Relaxed structures from a DFT study of a Si dangling bond (backed by two Si and one O) near the interface of HfSiO4 on Si(001)

They can include metastable forms and reference structures, such as a clean host or a free molecule. Learned potentials proposed many of the starting structures, and made any amorphous part.

A reaction's end (H5Hf19O88Si123, charge +1), relaxed in r2SCAN:
235
Lattice="10.8885 0 0 0 10.8885 0 -1.2979 0.0441 32.6726" pbc="T T T"
O 1.185 3.969 0.035
O 3.522 6.805 0.015
O 9.181 1.412 0.124
Si 4.783 5.784 0.41
Si 5.61 10.242 0.436
Si 0.212 5.229 0.474
Si 10.234 0.282 0.645
Si 8.048 2.502 0.623
Si 7.399 8.633 0.613
Si 2.285 2.93 0.703
Si 2.541 7.933 0.743
Si 9.295 4.167 1.713
Si 6.443 1.234 1.763
Si 6.417 6.859 1.78
Si 1.054 1.343 1.884
Si 3.823 4.171 1.905
Si 3.852 9.512 1.862
Si 9.136 9.534 1.902
Si 1.083 6.729 2.064
Si 5.159 2.686 3.143
Si 7.86 5.474 3.075
Si 10.574 2.775 3.198
Si 10.537 8.162 3.23
Si 2.444 10.869 3.191
Si 7.818 0.022 3.281
Si 5.118 8.132 3.288
Si 2.484 5.43 3.388
Si 6.54 4.077 4.49
Si 3.771 1.377 4.553
Si 9.216 1.41 4.576
Si 1.054 4.053 4.63
Si 9.161 6.8 4.556
Si 1.062 9.524 4.557
Si 6.48 9.519 4.625
Si 3.804 6.82 4.701
Si 5.114 0.016 5.944
Si 10.595 0.025 5.908
Si 7.868 2.76 5.932
Si 5.199 5.418 5.941
Si 10.554 5.451 5.923
Si 2.418 2.697 5.966
Si 2.404 8.194 5.978
Si 7.846 8.155 5.964
Si 1.054 1.349 7.33
Si 6.5 1.383 7.278
Si 3.799 4.081 7.287
Si 9.22 4.103 7.322
Si 1.03 6.812 7.29
Si 6.51 6.79 7.345
Si 9.235 9.541 7.272
Si 3.767 9.554 7.338
Si 2.422 5.457 8.625
Si -0.308 8.184 8.649
Si 7.863 10.896 8.626
Si -0.305 2.732 8.677
Si 5.156 2.737 8.653
Si 7.875 5.448 8.712
Si 5.133 8.171 8.684
Si 2.412 10.899 8.711
Si 3.809 1.393 10.024
Si 9.194 1.362 10.015
Si 1.087 4.106 10.012
Si 3.75 6.807 10.031
Si 9.237 6.842 10.038
Si 1.044 9.513 10.045
Si 6.524 9.542 10.024
Si 6.491 4.082 10.055
Si 5.169 0.03 11.377
Si 7.831 2.693 11.41
Si 2.478 2.776 11.375
Si -0.268 5.482 11.364
Si 5.123 5.464 11.396
Si 2.403 8.159 11.422
Si 7.871 8.185 11.413
Si -0.337 10.884 11.364
Si 1.086 1.372 12.619
Si 9.229 4.109 12.654
Si 3.814 9.551 12.711
Si 6.472 1.35 12.841
Si 3.813 4.118 12.82
Si 1.053 6.8 12.819
Si 6.478 6.826 12.756
Si 9.215 9.553 12.795
Si -0.246 2.751 13.921
Si 2.425 0.039 13.996
Si 7.839 5.398 14.036
Si 5.154 8.243 14.134
Si 5.139 2.744 14.234
Si 2.455 5.474 14.199
Si -0.336 8.172 14.161
Si 7.835 10.862 14.207
Si 9.304 1.448 15.293
Si 1.038 4.036 15.41
Si 9.073 6.822 15.428
Si 1.136 9.566 15.399
Si 3.652 1.379 15.499
Si 3.844 6.871 15.546
Si 6.589 4.074 15.571
Si 6.506 9.494 15.681
Si -0.14 0.197 16.609
Si -0.511 5.303 16.582
Si 5.611 5.875 16.713
Si 8.345 2.971 16.791
Si 2.724 8.529 16.817
Si 4.884 10.795 16.823
Si 2 2.448 16.879
Si 7.308 7.546 16.884
O 9.349 4.205 17.249
O 0.889 1.277 17.377
O 3.833 9.646 17.529
H 9.972 10.34 17.629
O 0.309 6.179 17.676
O 5.344 0.825 18.109
O 8.189 2.052 18.104
H 5.236 5.519 18.104
O 2.061 8.213 18.284
O 2.365 2.993 18.361
O 7.619 7.547 18.5
Hf 0.57 7.171 19.31
O 3.14 0.654 19.624
Si 4.773 1.01 19.607
O -0.326 0.467 19.846
O 9.902 8.574 19.779
Hf 3.181 9.424 19.87
Hf 8.827 1.743 19.953
Hf 1.504 2.11 19.964
O 9.795 5.898 20.014
O -0.134 3.27 20.146
O 4.143 7.745 20.093
O 5.081 2.456 20.234
O 7.504 0.406 20.312
O 4.322 5.058 20.256
O 1.931 6.263 20.331
O 1.262 9.232 20.343
Hf 8.232 7.308 20.358
O 8.306 3.651 20.467
Si -0.239 9.856 20.51
O 5.194 10.548 20.474
Si 9.701 4.401 20.726
Si 3.503 6.382 20.736
Si 4.227 3.628 21.007
O 2.688 3.175 21.087
O 7.592 9.003 21.279
Si 6.613 10.377 21.44
O 7.03 6.249 21.664
O 1.378 0.967 21.892
O 9.322 1.681 22.125
O 3.165 9.772 22.052
O -0.632 9.921 22.078
O 9.953 4.743 22.302
O 3.615 6.587 22.319
O 9.282 7.375 22.359
O 4.887 3.893 22.503
O 5.733 9.257 22.616
Si 2.662 0.307 22.707
O 6.905 0.572 22.666
O 3.834 1.359 22.934
Si 7.999 1.683 23.128
Si 9.65 6.045 23.227
Hf 7.341 8.019 23.199
Hf -0.188 0.423 23.303
Hf 6.533 5.068 23.314
Hf 4.123 8.209 23.317
O 7.283 3.106 23.389
O 5.729 6.98 23.908
O 2.075 8.011 24.028
O 8.237 5.899 24.057
O 1.844 10.908 24.095
Hf 4.613 2.673 24.195
O 0.031 6.2 24.194
O 8.885 1.019 24.369
O 7.849 9.131 24.695
Si 1.332 6.835 24.886
O 5.682 1.276 25.05
O -0.238 10.053 24.973
O 5.631 4.402 25.178
O 2.434 5.683 25.217
O 3.977 9.235 25.177
O 3.052 3.134 25.331
Hf 1.743 9.452 25.699
Hf 8.853 10.358 25.781
Si 2.548 4.405 26.2
O 0.957 7.705 26.204
Si 5.902 1.107 26.617
Si 4.548 9.269 26.694
O 1.092 4.274 26.942
O 7.448 0.71 26.974
O -1.016 1.21 26.971
O 5.696 8.18 27.057
O 5.069 10.73 27.145
Hf 5.72 4.438 27.198
O 1.287 10.689 27.193
O 5.599 2.511 27.315
O 3.601 4.653 27.447
O 8.972 9.317 27.474
O 3.198 9.073 27.554
Si 0.262 0.791 27.815
O 7.641 4.713 27.751
O 1.146 2.035 28.443
Si 5.858 7.669 28.612
Hf 8.474 1.128 28.668
O 5.233 6.17 28.652
Hf 0.616 4.113 28.782
O 9.573 3.192 28.902
Si 8.644 4.585 29.008
O 7.441 7.718 29.003
Si 8.526 8.928 28.958
O 3.523 0.884 29.133
O -0.924 5.598 29.107
O -0.516 0.275 29.185
O 5.247 3.819 29.539
Si 2.304 1.747 29.646
O 1.616 5.753 29.643
O 5.004 8.605 29.596
Hf 3.443 9.798 29.623
Hf 3.701 5.081 29.68
O 7.959 10.296 29.659
O 7.184 2.067 29.755
O -1.015 8.504 29.821
O 2.412 3.362 29.912
O 1.658 8.88 29.913
Si 6.536 3.383 30.416
O 7.722 4.529 30.351
Hf 0.156 6.983 30.449
O 1.534 0.789 30.727
Hf 0.325 10.108 30.736
H 8.652 10.496 31.122
O 3.973 5.419 31.574
O 3.834 10.26 31.553
O -1.005 6.146 31.758
O 9.409 10.624 31.789
O 6.069 3.156 31.937
H 6.556 8.285 31.921
O 0.397 8.514 32.093
H 1.757 2.364 32.282

A reaction's end (H5Hf19O88Si123, charge +1), relaxed in r2SCAN:
235
Lattice="10.8885 0 0 0 10.8885 0 -1.2979 0.0441 32.6726" pbc="T T T"
O 9.194 1.395 0.137
O 3.593 6.804 0.096
O 1.241 4.023 0.257
Si 4.866 5.807 0.387
Si 5.612 10.244 0.428
Si 0.204 5.31 0.483
Si 8.078 2.503 0.609
Si 7.421 8.647 0.605
Si 10.252 0.272 0.66
Si 2.558 7.933 0.716
Si 2.148 3.017 1.119
Si 9.308 4.18 1.715
Si 6.474 1.232 1.757
Si 6.465 6.87 1.792
Si 3.966 4.155 1.894
Si 3.851 9.519 1.853
Si 9.146 9.538 1.92
Si 0.99 1.286 2.031
Si 1.097 6.773 2.071
Si 7.887 5.479 3.095
Si 5.219 2.655 3.183
Si 2.484 10.854 3.246
Si 7.832 0.022 3.288
Si 10.575 2.847 3.266
Si 5.128 8.139 3.277
Si 10.551 8.182 3.256
Si 2.489 5.414 3.358
Si 6.575 4.079 4.515
Si 3.801 1.377 4.589
Si 9.23 1.402 4.596
Si 9.187 6.805 4.576
Si 1.081 9.519 4.594
Si 6.49 9.521 4.63
Si 1.082 4.084 4.677
Si 3.833 6.803 4.684
Si 10.616 0.027 5.933
Si 5.14 0.01 5.969
Si 2.442 2.701 5.989
Si 7.896 2.761 5.957
Si 5.219 5.414 5.95
Si 10.576 5.475 5.96
Si 2.426 8.171 5.984
Si 7.859 8.16 5.972
Si 1.073 1.352 7.349
Si 6.523 1.38 7.298
Si 3.821 4.085 7.305
Si 9.246 4.104 7.343
Si 1.054 6.82 7.323
Si 3.788 9.542 7.346
Si 9.249 9.542 7.286
Si 6.528 6.792 7.353
Si 2.443 5.456 8.646
Si 7.883 10.895 8.645
Si -0.284 2.732 8.697
Si 5.176 2.736 8.667
Si 7.891 5.449 8.723
Si -0.292 8.192 8.668
Si 5.152 8.168 8.698
Si 2.43 10.891 8.719
Si 3.827 1.388 10.032
Si 9.212 1.362 10.031
Si 1.107 4.105 10.03
Si 3.769 6.807 10.048
Si 9.253 6.842 10.049
Si 6.541 9.54 10.037
Si 6.509 4.083 10.068
Si 1.06 9.517 10.062
Si 5.184 0.028 11.387
Si 7.847 2.692 11.422
Si 2.497 2.771 11.386
Si -0.253 5.481 11.375
Si 5.14 5.462 11.409
Si 2.418 8.158 11.434
Si 7.887 8.182 11.424
Si -0.32 10.885 11.38
Si 1.102 1.372 12.631
Si 9.244 4.109 12.664
Si 3.828 9.55 12.721
Si 6.486 1.348 12.85
Si 3.829 4.115 12.83
Si 1.067 6.799 12.829
Si 6.492 6.824 12.767
Si 9.229 9.551 12.804
Si -0.232 2.75 13.929
Si 2.439 0.037 14.005
Si 7.853 5.396 14.044
Si 5.166 8.239 14.143
Si 5.152 2.741 14.243
Si 2.467 5.47 14.206
Si -0.323 8.169 14.169
Si 7.847 10.859 14.214
Si 9.314 1.446 15.298
Si 1.05 4.035 15.417
Si 9.085 6.819 15.435
Si 1.148 9.563 15.403
Si 3.664 1.377 15.505
Si 6.601 4.072 15.578
Si 3.853 6.868 15.553
Si 6.517 9.492 15.686
Si -0.131 0.193 16.611
Si -0.5 5.302 16.589
Si 5.621 5.872 16.718
Si 8.355 2.968 16.797
Si 2.731 8.527 16.824
Si 4.894 10.789 16.825
Si 2.009 2.445 16.885
Si 7.317 7.543 16.887
O 9.36 4.202 17.25
O 0.898 1.273 17.374
O 3.844 9.64 17.521
H 9.98 10.331 17.627
O 0.32 6.182 17.677
O 5.352 0.818 18.109
O 8.193 2.047 18.103
H 5.249 5.515 18.108
O 2.059 8.216 18.283
O 2.37 2.992 18.363
O 7.623 7.544 18.499
Hf 0.569 7.176 19.316
O 3.139 0.65 19.613
Si 4.772 1.007 19.604
O -0.334 0.464 19.838
O 9.897 8.574 19.775
Hf 3.181 9.424 19.89
Hf 8.822 1.738 19.962
Hf 1.503 2.107 19.971
O 9.798 5.897 20.009
O -0.132 3.27 20.145
O 4.146 7.743 20.073
O 5.077 2.458 20.219
O 4.319 5.059 20.244
O 7.495 0.403 20.312
O 1.933 6.269 20.333
O 1.254 9.229 20.34
Hf 8.23 7.303 20.363
O 8.307 3.653 20.461
Si -0.246 9.855 20.508
O 5.188 10.547 20.476
Si 9.702 4.4 20.725
Si 3.508 6.386 20.729
Si 4.227 3.63 20.996
O 2.687 3.178 21.083
O 7.583 8.999 21.275
Si 6.606 10.374 21.444
O 7.026 6.241 21.657
O 1.374 0.96 21.877
O 3.157 9.764 22.049
O 9.316 1.678 22.117
O -0.641 9.919 22.072
O 9.956 4.743 22.299
O 3.624 6.596 22.31
O 9.28 7.37 22.351
O 4.891 3.889 22.487
O 5.724 9.254 22.613
Si 2.655 0.303 22.7
O 6.899 0.572 22.666
O 3.831 1.354 22.903
Si 8.001 1.676 23.131
Si 9.65 6.045 23.225
Hf 7.335 8.012 23.196
Hf -0.194 0.416 23.307
Hf 6.532 5.057 23.31
Hf 4.124 8.206 23.334
O 7.291 3.104 23.389
O 5.726 6.975 23.911
O 8.234 5.899 24.05
O 2.078 8.01 24.031
O 1.84 10.914 24.088
Hf 4.588 2.67 24.177
O 0.029 6.207 24.193
O 8.891 1.006 24.361
O 7.836 9.139 24.67
Si 1.332 6.837 24.89
O 5.645 1.278 25.043
O -0.237 10.038 24.959
O 5.599 4.397 25.153
O 2.43 5.68 25.215
O 3.968 9.257 25.181
O 3.023 3.123 25.304
Hf 1.73 9.461 25.704
Hf 8.854 10.328 25.791
Si 2.521 4.387 26.183
O 0.959 7.706 26.208
Si 5.893 1.107 26.606
Si 4.527 9.3 26.703
O 7.431 0.669 26.932
O 1.058 4.256 26.903
O -1.05 1.176 26.966
O 5.682 8.221 27.064
Hf 5.694 4.449 27.171
O 1.282 10.731 27.172
O 5.012 10.772 27.163
O 5.645 2.52 27.312
O 3.565 4.609 27.442
O 9.003 9.188 27.407
O 3.174 9.078 27.553
O 7.595 4.808 27.688
Si 0.234 0.797 27.818
O 1.079 2.049 28.49
O 5.181 6.166 28.599
Si 5.83 7.661 28.605
Hf 8.421 1.099 28.666
Hf 0.572 4.136 28.744
O 9.533 3.271 28.766
Si 8.618 4.654 28.924
Si 8.491 8.904 28.901
O -0.944 5.659 29.044
O 7.413 7.677 28.986
O -0.552 0.266 29.176
O 3.389 0.862 29.205
O 5.228 3.825 29.543
O 7.85 10.277 29.467
O 1.609 5.782 29.593
O 4.961 8.559 29.611
Hf 3.397 9.763 29.622
Si 2.202 1.762 29.737
Hf 3.669 5.073 29.651
O 7.18 2.087 29.768
O -1.076 8.528 29.83
O 1.626 8.897 29.923
O 2.358 3.386 29.954
O 7.715 4.567 30.285
Si 6.542 3.414 30.396
Hf 0.155 7.036 30.377
Hf 0.218 10.16 30.78
O 1.409 0.917 30.881
H -0.654 2.169 31.204
H 9.643 2.612 31.159
O 3.999 5.438 31.55
O 3.811 10.258 31.564
O -0.945 6.074 31.708
O 6.119 3.207 31.941
H 6.582 8.288 31.921
O 0.43 8.416 32.043
O -1.155 10.658 32.05

A reaction's end (H5Hf19O88Si123, charge +1), relaxed in r2SCAN:
235
Lattice="10.8885 0 0 0 10.8885 0 -1.2979 0.0441 32.6726" pbc="T T T"
O 3.589 6.84 0.032
O 1.012 3.743 0.068
O 9.352 1.543 0.157
Si 4.828 5.803 0.391
Si 5.622 10.251 0.419
Si 0.164 5.323 0.51
Si 8.112 2.525 0.632
Si 7.426 8.656 0.6
Si 10.363 0.354 0.696
Si 2.554 7.947 0.702
Si 2.327 2.781 0.837
Si 6.485 1.242 1.741
Si 9.281 4.212 1.777
Si 6.438 6.89 1.783
Si 3.842 9.543 1.845
Si 3.827 4.2 1.878
Si 9.173 9.582 1.866
Si 1.029 1.373 2.119
Si 1.135 6.756 2.083
Si 5.175 2.694 3.118
Si 7.854 5.526 3.115
Si 10.545 8.191 3.219
Si 7.845 0.036 3.273
Si 10.575 2.867 3.309
Si 5.117 8.164 3.276
Si 2.483 10.863 3.268
Si 2.501 5.432 3.407
Si 6.535 4.095 4.495
Si 3.811 1.4 4.58
Si 9.208 1.433 4.603
Si 9.183 6.839 4.575
Si 1.071 9.52 4.587
Si 6.493 9.543 4.62
Si 1.073 4.113 4.706
Si 3.822 6.843 4.702
Si 10.604 0.043 5.921
Si 5.145 0.036 5.964
Si 2.443 2.717 5.99
Si 7.859 2.78 5.951
Si 5.206 5.438 5.95
Si 10.565 5.506 5.969
Si 2.415 8.198 6
Si 7.855 8.186 5.972
Si 1.068 1.364 7.34
Si 6.511 1.403 7.308
Si 3.814 4.104 7.309
Si 9.224 4.125 7.333
Si 1.044 6.843 7.334
Si 3.782 9.571 7.344
Si 9.242 9.566 7.288
Si 6.524 6.81 7.35
Si 7.876 0.028 8.648
Si 2.433 5.472 8.649
Si 2.424 0.024 8.721
Si -0.297 2.749 8.682
Si 5.164 2.757 8.674
Si 7.882 5.467 8.724
Si -0.302 8.215 8.674
Si 5.144 8.188 8.692
Si 3.816 1.408 10.037
Si 9.208 1.381 10.03
Si 1.094 4.118 10.024
Si 3.763 6.825 10.045
Si 6.533 9.557 10.036
Si 6.502 4.101 10.07
Si 9.245 6.86 10.05
Si 1.056 9.536 10.064
Si -0.326 0.015 11.38
Si 5.176 0.044 11.386
Si 7.841 2.709 11.421
Si 2.484 2.787 11.387
Si -0.261 5.496 11.373
Si 5.132 5.48 11.409
Si 2.412 8.174 11.434
Si 7.878 8.198 11.424
Si 1.095 1.386 12.633
Si 9.239 4.123 12.664
Si 3.822 9.564 12.721
Si 6.48 1.362 12.848
Si 3.821 4.13 12.828
Si 1.061 6.812 12.827
Si 6.486 6.839 12.767
Si 9.223 9.566 12.803
Si -0.238 2.764 13.93
Si 2.433 0.049 14.006
Si 7.845 5.408 14.044
Si 5.161 8.253 14.142
Si 5.144 2.754 14.241
Si 2.46 5.482 14.206
Si -0.33 8.182 14.166
Si 7.842 10.873 14.213
Si 9.31 1.458 15.296
Si 1.046 4.044 15.419
Si 9.08 6.83 15.431
Si 1.143 9.573 15.404
Si 3.66 1.387 15.505
Si 3.849 6.879 15.55
Si 6.595 4.082 15.577
Si 6.514 9.502 15.685
Si -0.137 0.204 16.611
Si -0.507 5.311 16.584
Si 5.615 5.883 16.715
Si 8.35 2.976 16.797
Si 2.729 8.534 16.821
Si 4.891 10.797 16.823
Si 2.006 2.453 16.887
Si 7.314 7.551 16.885
O 9.352 4.213 17.251
O 0.893 1.282 17.377
O 3.842 9.647 17.522
H 9.972 10.344 17.625
O 0.316 6.192 17.669
O 5.351 0.824 18.108
O 8.195 2.05 18.101
H 5.242 5.528 18.106
O 2.064 8.217 18.284
O 2.372 2.993 18.367
O 7.622 7.546 18.498
Hf 0.572 7.174 19.312
O 3.141 0.648 19.616
Si 4.774 1.004 19.604
O -0.326 0.46 19.839
O 9.901 8.571 19.772
Hf 3.183 9.421 19.886
Hf 8.826 1.732 19.956
Hf 1.506 2.103 19.972
O 9.801 5.891 20.004
O -0.13 3.264 20.141
O 4.145 7.739 20.083
O 5.082 2.452 20.225
O 4.322 5.053 20.238
O 7.5 0.394 20.303
O 1.934 6.257 20.322
O 1.258 9.223 20.342
Hf 8.237 7.298 20.357
O 8.309 3.646 20.456
Si -0.241 9.851 20.506
O 5.19 10.54 20.469
Si 9.704 4.394 20.719
Si 3.506 6.376 20.726
Si 4.23 3.626 20.995
O 2.691 3.173 21.087
O 7.589 8.991 21.271
Si 6.61 10.364 21.435
O 7.037 6.233 21.654
O 1.378 0.955 21.886
O 9.32 1.669 22.115
O 3.159 9.759 22.051
O -0.638 9.912 22.071
O 9.955 4.734 22.293
O 3.614 6.576 22.308
O 9.288 7.364 22.352
O 4.896 3.891 22.485
O 5.726 9.241 22.605
Si 2.659 0.296 22.707
O 6.902 0.561 22.657
O 3.837 1.345 22.91
Si 8.003 1.664 23.126
Si 9.657 6.035 23.222
Hf 7.336 8.003 23.189
Hf -0.191 0.407 23.305
Hf 6.545 5.05 23.308
Hf 4.121 8.192 23.319
O 7.295 3.094 23.378
O 5.729 6.962 23.898
O 2.066 7.998 24.012
O 8.243 5.891 24.051
O 1.846 10.906 24.098
Hf 4.607 2.667 24.166
O 0.04 6.177 24.188
O 8.89 0.989 24.356
O 7.832 9.123 24.672
Si 1.344 6.815 24.875
O 5.688 1.29 25.019
O -0.235 10.021 24.953
O 5.634 4.386 25.168
O 2.46 5.672 25.2
O 3.958 9.207 25.172
O 3.048 3.114 25.302
Hf 1.728 9.433 25.703
Hf 8.857 10.31 25.784
Si 2.556 4.385 26.175
O 0.972 7.673 26.201
Si 5.911 1.089 26.581
Si 4.526 9.269 26.691
O 7.44 0.646 26.926
O 1.09 4.265 26.895
O -1.056 1.182 26.951
O 5.669 8.182 27.066
O 5.037 10.739 27.09
Hf 5.737 4.418 27.184
O 1.212 10.619 27.224
O 5.662 2.49 27.314
O 3.604 4.596 27.435
O 9 9.177 27.411
O 3.172 9.081 27.548
O 7.65 4.716 27.742
Si 0.214 0.775 27.807
O 1.142 2.014 28.384
O 5.205 6.142 28.625
Si 5.816 7.651 28.614
Hf 8.41 1.081 28.666
Hf 0.628 4.103 28.737
O 9.604 3.221 28.898
Si 8.487 8.885 28.902
Si 8.675 4.61 28.985
O 7.399 7.671 28.998
O 3.535 0.833 29.075
O -0.896 5.628 29.06
O -0.582 0.301 29.179
O 7.856 10.258 29.48
Si 2.309 1.696 29.574
O 5.276 3.806 29.551
O 1.649 5.727 29.607
O 4.925 8.555 29.6
Hf 3.359 9.755 29.633
Hf 3.707 5.042 29.661
O 7.213 2.073 29.808
O -1.076 8.498 29.828
O 2.413 3.311 29.887
O 1.613 8.762 29.935
O 7.763 4.552 30.342
Si 6.576 3.405 30.425
Hf 0.224 7.027 30.369
O 1.557 0.698 30.623
Hf 0.197 10.109 30.732
O 3.986 5.401 31.563
O 3.832 10.254 31.551
O -0.852 6.03 31.735
H 6.561 8.287 31.909
O 6.136 3.209 31.964
O 0.375 8.432 32.061
O -1.017 10.834 32.053
H 1.661 2.186 32.341
H -0.973 3.179 32.408

A reaction's end (H5Hf19O88Si123, charge +1), relaxed in r2SCAN:
235
Lattice="10.8885 0 0 0 10.8885 0 -1.2979 0.0441 32.6726" pbc="T T T"
O 9.196 1.394 0.138
O 3.596 6.803 0.097
O 1.242 4.021 0.253
Si 4.869 5.807 0.387
Si 5.614 10.244 0.428
Si 0.206 5.309 0.482
Si 8.08 2.502 0.608
Si 7.423 8.647 0.604
Si 10.254 0.27 0.66
Si 2.56 7.932 0.716
Si 2.15 3.016 1.115
Si 9.31 4.179 1.714
Si 6.476 1.232 1.757
Si 6.467 6.87 1.792
Si 3.967 4.154 1.893
Si 3.853 9.519 1.852
Si 9.148 9.537 1.92
Si 0.992 1.285 2.03
Si 1.099 6.772 2.07
Si 7.889 5.479 3.094
Si 5.22 2.654 3.181
Si 2.486 10.854 3.246
Si 7.834 0.022 3.288
Si 10.577 2.847 3.265
Si 5.131 8.139 3.276
Si 10.552 8.181 3.255
Si 2.491 5.414 3.358
Si 6.577 4.079 4.514
Si 3.803 1.376 4.588
Si 9.233 1.402 4.595
Si 9.189 6.805 4.576
Si 1.083 9.518 4.593
Si 6.492 9.521 4.63
Si 1.084 4.083 4.676
Si 3.835 6.803 4.684
Si 10.618 0.027 5.932
Si 5.221 5.414 5.949
Si 5.142 0.01 5.968
Si 2.444 2.701 5.989
Si 7.897 2.761 5.956
Si 10.578 5.475 5.96
Si 2.428 8.17 5.983
Si 7.862 8.16 5.971
Si 1.075 1.352 7.348
Si 6.525 1.38 7.298
Si 3.823 4.085 7.305
Si 9.248 4.104 7.343
Si 1.056 6.82 7.323
Si 3.79 9.542 7.346
Si 9.251 9.542 7.286
Si 6.53 6.792 7.353
Si 2.445 5.456 8.645
Si 7.884 10.895 8.644
Si -0.282 2.732 8.697
Si 5.178 2.737 8.666
Si 7.893 5.449 8.722
Si -0.29 8.192 8.668
Si 5.154 8.168 8.698
Si 2.432 10.891 8.718
Si 3.829 1.388 10.032
Si 9.214 1.362 10.03
Si 1.108 4.105 10.029
Si 3.771 6.807 10.047
Si 9.255 6.843 10.049
Si 6.543 9.54 10.037
Si 6.511 4.083 10.068
Si 1.062 9.517 10.061
Si 5.186 0.028 11.387
Si 7.849 2.693 11.421
Si 2.498 2.771 11.386
Si -0.251 5.481 11.375
Si 5.142 5.463 11.409
Si 2.42 8.158 11.434
Si 7.889 8.183 11.424
Si -0.318 10.886 11.38
Si 1.103 1.373 12.63
Si 9.246 4.109 12.663
Si 3.83 9.55 12.72
Si 6.488 1.349 12.849
Si 3.831 4.115 12.83
Si 1.069 6.799 12.828
Si 6.494 6.825 12.767
Si 9.231 9.552 12.804
Si -0.23 2.751 13.929
Si 2.441 0.037 14.004
Si 7.855 5.396 14.044
Si 5.168 8.24 14.143
Si 5.154 2.741 14.242
Si 2.469 5.47 14.206
Si -0.321 8.17 14.168
Si 7.849 10.86 14.213
Si 9.316 1.446 15.298
Si 1.051 4.035 15.417
Si 9.087 6.82 15.434
Si 1.15 9.564 15.402
Si 3.666 1.378 15.505
Si 6.603 4.073 15.577
Si 3.855 6.869 15.553
Si 6.519 9.493 15.685
Si -0.129 0.193 16.611
Si -0.498 5.303 16.589
Si 5.623 5.872 16.717
Si 8.357 2.969 16.797
Si 2.733 8.527 16.824
Si 4.896 10.79 16.825
Si 2.011 2.445 16.884
Si 7.319 7.544 16.887
O 9.361 4.203 17.25
O 0.9 1.273 17.373
O 3.846 9.641 17.521
H 9.982 10.331 17.627
O 0.322 6.183 17.677
O 5.354 0.819 18.109
O 8.196 2.048 18.103
H 5.251 5.515 18.108
O 2.061 8.218 18.283
O 2.372 2.993 18.362
O 7.625 7.545 18.498
Hf 0.571 7.177 19.316
O 3.142 0.651 19.613
Si 4.775 1.008 19.604
O -0.331 0.465 19.839
O 9.899 8.575 19.775
Hf 3.183 9.426 19.89
Hf 8.825 1.74 19.962
Hf 1.505 2.108 19.971
O 9.8 5.898 20.009
O -0.13 3.271 20.145
O 4.149 7.744 20.072
O 5.08 2.459 20.219
O 4.321 5.06 20.243
O 7.497 0.405 20.311
O 1.935 6.27 20.332
O 1.256 9.23 20.34
Hf 8.232 7.305 20.363
O 8.309 3.654 20.461
Si -0.244 9.856 20.508
O 5.19 10.548 20.475
Si 9.705 4.401 20.724
Si 3.511 6.387 20.729
Si 4.229 3.631 20.995
O 2.689 3.179 21.083
O 7.586 9 21.274
Si 6.609 10.374 21.444
O 7.028 6.242 21.656
O 1.376 0.961 21.877
O 3.159 9.765 22.049
O 9.318 1.68 22.118
O -0.638 9.921 22.073
O 9.958 4.744 22.299
O 3.627 6.598 22.309
O 9.282 7.372 22.351
O 4.893 3.891 22.486
O 5.726 9.254 22.613
Si 2.658 0.305 22.7
O 6.902 0.572 22.666
O 3.834 1.355 22.904
Si 8.003 1.677 23.131
Si 9.652 6.046 23.225
Hf 7.338 8.013 23.196
Hf -0.192 0.417 23.307
Hf 6.534 5.059 23.31
Hf 4.127 8.207 23.334
O 7.291 3.104 23.39
O 5.729 6.976 23.911
O 8.237 5.9 24.049
O 2.081 8.011 24.03
O 1.842 10.915 24.088
Hf 4.594 2.67 24.177
O 0.032 6.208 24.192
O 8.894 1.007 24.361
O 7.839 9.14 24.67
Si 1.334 6.838 24.889
O 5.649 1.277 25.044
O -0.234 10.039 24.959
O 5.603 4.399 25.153
O 2.433 5.681 25.215
O 3.971 9.258 25.18
O 3.028 3.124 25.303
Hf 1.733 9.462 25.703
Hf 8.857 10.329 25.791
Si 2.525 4.387 26.182
O 0.962 7.707 26.207
Si 5.896 1.107 26.607
Si 4.53 9.3 26.703
O 7.433 0.669 26.934
O 1.062 4.255 26.901
O -1.047 1.177 26.966
O 5.686 8.222 27.064
Hf 5.697 4.45 27.171
O 1.287 10.735 27.17
O 5.013 10.773 27.163
O 5.646 2.521 27.311
O 3.568 4.61 27.442
O 9.007 9.19 27.407
O 3.177 9.078 27.553
O 7.599 4.808 27.688
Si 0.238 0.798 27.818
O 1.081 2.051 28.492
O 5.185 6.167 28.599
Si 5.834 7.662 28.604
Hf 8.425 1.1 28.667
Hf 0.575 4.138 28.743
O 9.537 3.272 28.767
Si 8.622 4.654 28.925
Si 8.494 8.905 28.901
O -0.941 5.659 29.044
O 7.417 7.678 28.986
O -0.547 0.266 29.176
O 3.39 0.864 29.208
O 5.231 3.825 29.543
O 7.855 10.277 29.468
O 1.612 5.784 29.592
O 4.965 8.561 29.611
Hf 3.402 9.765 29.622
Si 2.203 1.764 29.74
Hf 3.672 5.075 29.65
O 7.182 2.087 29.766
O -1.072 8.528 29.829
O 1.631 8.901 29.923
O 2.36 3.388 29.956
O 7.718 4.567 30.285
Si 6.544 3.415 30.396
Hf 0.157 7.036 30.377
Hf 0.221 10.161 30.781
O 1.408 0.923 30.885
H -0.657 2.163 31.188
H 9.63 2.596 31.173
O 4.003 5.439 31.549
O 3.813 10.259 31.564
O -0.944 6.074 31.708
O 6.122 3.206 31.941
H 6.584 8.289 31.92
O 0.434 8.415 32.042
O -1.153 10.655 32.051
